Relaxed surfaces of MgAl2Ge2 (P-3m1)

Miller indices refer to the conventional cell with roughly a = 4.1 Å, c = 6.8 Å. A slab's termination, or an adsorbate's site, needn't be the most stable one. Unless it was free, the lattice is the bulk crystal's, which may come from another functional.

A (0001) slab with H added as an adsorbate (16 Al, 16 Ge, 1 H and 8 Mg atoms), relaxed in r2SCAN with the first 22 atoms held:
41
Lattice="4.0941 7.0912 0 -4.0941 7.0912 0 0 0 27.856" pbc="T T F"
Mg 0 0.075 6.514
Mg 0 7.166 6.514
Ge 0 2.394 7.55
Ge -2.047 5.922 7.525
Ge 2.047 5.922 7.525
Ge 0 9.485 7.55
Al 0 4.694 8.308
Al 0 11.785 8.308
Al -2.047 8.343 8.475
Al 2.047 8.343 8.475
Al 0 2.315 10.2
Al -2.047 5.967 10.192
Al 2.047 5.967 10.192
Al 0 9.406 10.2
Ge 0 4.724 10.935
Ge 0 11.815 10.935
Ge -2.047 8.282 11.13
Ge 2.047 8.282 11.13
Mg -2.047 3.58 12.67
Mg 2.047 3.58 12.67
Mg 0 7.057 12.686
Mg 0 14.148 12.686
Ge 0 2.384 14.185
Ge 0 9.437 14.262
Ge -2.136 5.906 14.398
Ge 2.136 5.906 14.398
Al 0 4.758 15.094
Al -2.06 8.3 15.204
Al 2.06 8.3 15.204
Al 0 11.704 15.356
Al 0 2.378 16.78
Al 0 9.328 16.963
Al -2.179 5.901 17.108
Al 2.179 5.901 17.108
Ge 0 4.836 17.603
Ge -2.102 8.252 17.819
Ge 2.102 8.252 17.819
Ge 0 11.61 18.07
Mg -1.54 3.38 19.18
Mg 1.54 3.38 19.18
H 0 3.162 20.339

A (0001) slab with H added as an adsorbate (16 Al, 16 Ge, 1 H and 8 Mg atoms), relaxed in r2SCAN with the first 22 atoms held:
41
Lattice="4.0941 7.0912 0 -4.0941 7.0912 0 0 0 27.856" pbc="T T F"
Mg 0 0.075 6.514
Mg 0 7.166 6.514
Ge 0 2.394 7.55
Ge -2.047 5.922 7.525
Ge 2.047 5.922 7.525
Ge 0 9.485 7.55
Al 0 4.694 8.308
Al 0 11.785 8.308
Al -2.047 8.343 8.475
Al 2.047 8.343 8.475
Al 0 2.315 10.2
Al -2.047 5.967 10.192
Al 2.047 5.967 10.192
Al 0 9.406 10.2
Ge 0 4.724 10.935
Ge 0 11.815 10.935
Ge -2.047 8.282 11.13
Ge 2.047 8.282 11.13
Mg -2.047 3.58 12.67
Mg 2.047 3.58 12.67
Mg 0 7.057 12.686
Mg 0 14.148 12.686
Ge -0.001 2.364 14.223
Ge 0.001 9.455 14.223
Ge -2.047 5.906 14.371
Ge 2.047 5.897 14.433
Al -0.017 4.679 15.232
Al -2.047 8.305 15.211
Al 2.047 8.312 15.197
Al 0.017 11.77 15.232
Al 0.013 2.313 16.885
Al -0.013 9.404 16.885
Al -2.047 5.939 17.038
Al 2.047 5.909 17.096
Ge 0.003 4.694 17.843
Ge 2.047 8.248 17.82
Ge -2.047 8.265 17.817
Ge -0.003 11.785 17.843
Mg 2.047 10.581 18.933
Mg -2.047 10.532 19.332
H -2.047 10.622 21.044

A (0001) slab with N added as an adsorbate (16 Al, 16 Ge, 8 Mg and 1 N atoms), relaxed in r2SCAN with the first 22 atoms held:
41
Lattice="4.0941 7.0912 0 -4.0941 7.0912 0 0 0 27.856" pbc="T T F"
Mg 0 0.075 6.514
Mg 0 7.166 6.514
Ge 0 2.394 7.55
Ge -2.047 5.922 7.525
Ge 2.047 5.922 7.525
Ge 0 9.485 7.55
Al 0 4.694 8.308
Al 0 11.785 8.308
Al -2.047 8.343 8.475
Al 2.047 8.343 8.475
Al 0 2.315 10.2
Al -2.047 5.967 10.192
Al 2.047 5.967 10.192
Al 0 9.406 10.2
Ge 0 4.724 10.935
Ge 0 11.815 10.935
Ge -2.047 8.282 11.13
Ge 2.047 8.282 11.13
Mg -2.047 3.58 12.67
Mg 2.047 3.58 12.67
Mg 0 7.057 12.686
Mg 0 14.148 12.686
Ge 0 9.364 14.197
Ge -2.12 5.932 14.306
Ge 2.12 5.932 14.306
Ge 0 2.538 14.484
Al 0 11.676 15.114
Al -2.098 8.304 15.213
Al 2.098 8.304 15.213
Al 0 4.886 15.304
Al 0 9.265 16.817
Al -2.151 5.832 16.906
Al 2.15 5.832 16.906
Al 0 2.12 17.169
Ge -1.946 8.048 17.812
Ge 1.945 8.048 17.812
Ge 0 11.61 17.841
Ge -0.001 5.231 18.049
N 0 3.366 18.569
Mg -2.126 10.389 18.872
Mg 2.125 10.389 18.873

A (0001) slab with N added as an adsorbate (16 Al, 16 Ge, 8 Mg and 1 N atoms), relaxed in r2SCAN with the first 22 atoms held:
41
Lattice="4.0941 7.0912 0 -4.0941 7.0912 0 0 0 27.856" pbc="T T F"
Mg 0 0.075 6.514
Mg 0 7.166 6.514
Ge 0 2.394 7.55
Ge -2.047 5.922 7.525
Ge 2.047 5.922 7.525
Ge 0 9.485 7.55
Al 0 4.694 8.308
Al 0 11.785 8.308
Al -2.047 8.343 8.475
Al 2.047 8.343 8.475
Al 0 2.315 10.2
Al -2.047 5.967 10.192
Al 2.047 5.967 10.192
Al 0 9.406 10.2
Ge 0 4.724 10.935
Ge 0 11.815 10.935
Ge -2.047 8.282 11.13
Ge 2.047 8.282 11.13
Mg -2.047 3.58 12.67
Mg 2.047 3.58 12.67
Mg 0 7.057 12.686
Mg 0 14.148 12.686
Ge -0.107 2.501 14.221
Ge -0.242 9.312 14.326
Ge -1.779 5.744 14.446
Ge 2.276 5.936 14.474
Al -2.409 8.076 15.085
Al 1.963 8.373 15.114
Al 0.219 11.658 15.182
Al 0.307 4.721 15.475
N -3.304 7.663 16.718
Al 0.023 9.381 16.827
Al -0.032 2.229 16.917
Al 3.305 6.593 16.854
Al -2.018 6.292 17.174
Ge 0.216 11.715 17.868
Ge 0.399 4.493 17.977
Ge 1.843 8.08 18.135
Ge -0.612 7.757 18.638
Mg -1.793 3.489 18.814
Mg -1.722 10.185 18.879

A (0001) slab (16 Al, 16 Ge and 8 Mg atoms), relaxed in r2SCAN with the first 22 atoms held:
40
Lattice="4.0941 7.0912 0 -4.0941 7.0912 0 0 0 27.856" pbc="T T F"
Mg 0 0.075 6.514
Mg 0 7.166 6.514
Ge 0 2.394 7.55
Ge -2.047 5.922 7.525
Ge 2.047 5.922 7.525
Ge 0 9.485 7.55
Al 0 4.694 8.308
Al 0 11.785 8.308
Al -2.047 8.343 8.475
Al 2.047 8.343 8.475
Al 0 2.315 10.2
Al -2.047 5.967 10.192
Al 2.047 5.967 10.192
Al 0 9.406 10.2
Ge 0 4.724 10.935
Ge 0 11.815 10.935
Ge -2.047 8.282 11.13
Ge 2.047 8.282 11.13
Mg -2.047 3.58 12.67
Mg 2.047 3.58 12.67
Mg 0 7.057 12.686
Mg 0 14.148 12.686
Ge 0 2.351 14.222
Ge 0 9.45 14.223
Ge -2.048 5.912 14.42
Ge 2.047 5.912 14.42
Al 0 4.669 15.155
Al -2.045 8.321 15.151
Al 2.044 8.321 15.151
Al 0 11.761 15.165
Al 0 2.296 16.867
Al 0 9.381 16.877
Al -2.053 5.943 17.048
Al 2.052 5.943 17.049
Ge -0.001 4.719 17.821
Ge -2.051 8.245 17.799
Ge 2.051 8.245 17.799
Ge 0 11.796 17.832
Mg -2.057 10.56 18.841
Mg 2.057 10.56 18.841
